Relaxed crystal structures

Tl2AsF5 (Cm), relaxed in r2SCAN+rVV10:
{"group": "Cm", "cell": {"a": 9.84, "b": 6.081, "c": 4.572, "beta": 92.88}, "sites": [["Tl", "2a", 0, 0, 0], ["Tl", "2a", 0.3174, 0, 0.6206], ["As", "2a", 0.6532, 0, 0.2686], ["F", "2a", 0.7769, 0, 0.5658], ["F", "4b", 0.0663, 0.2733, 0.5001], ["F", "4b", 0.2734, 0.264, 0.1275]]}

Cs2NiAs2 (Cmcm), relaxed in r2SCAN+rVV10:
{"group": "Cmcm", "cell": {"a": 7.118, "b": 14.398, "c": 6.091}, "sites": [["Cs", "4c", 0, 0.209, 0.25], ["Cs", "4c", 0, 0.5976, 0.25], ["Ni", "4a", 0, 0, 0], ["As", "8g", 0.1694, 0.9091, 0.25]]}
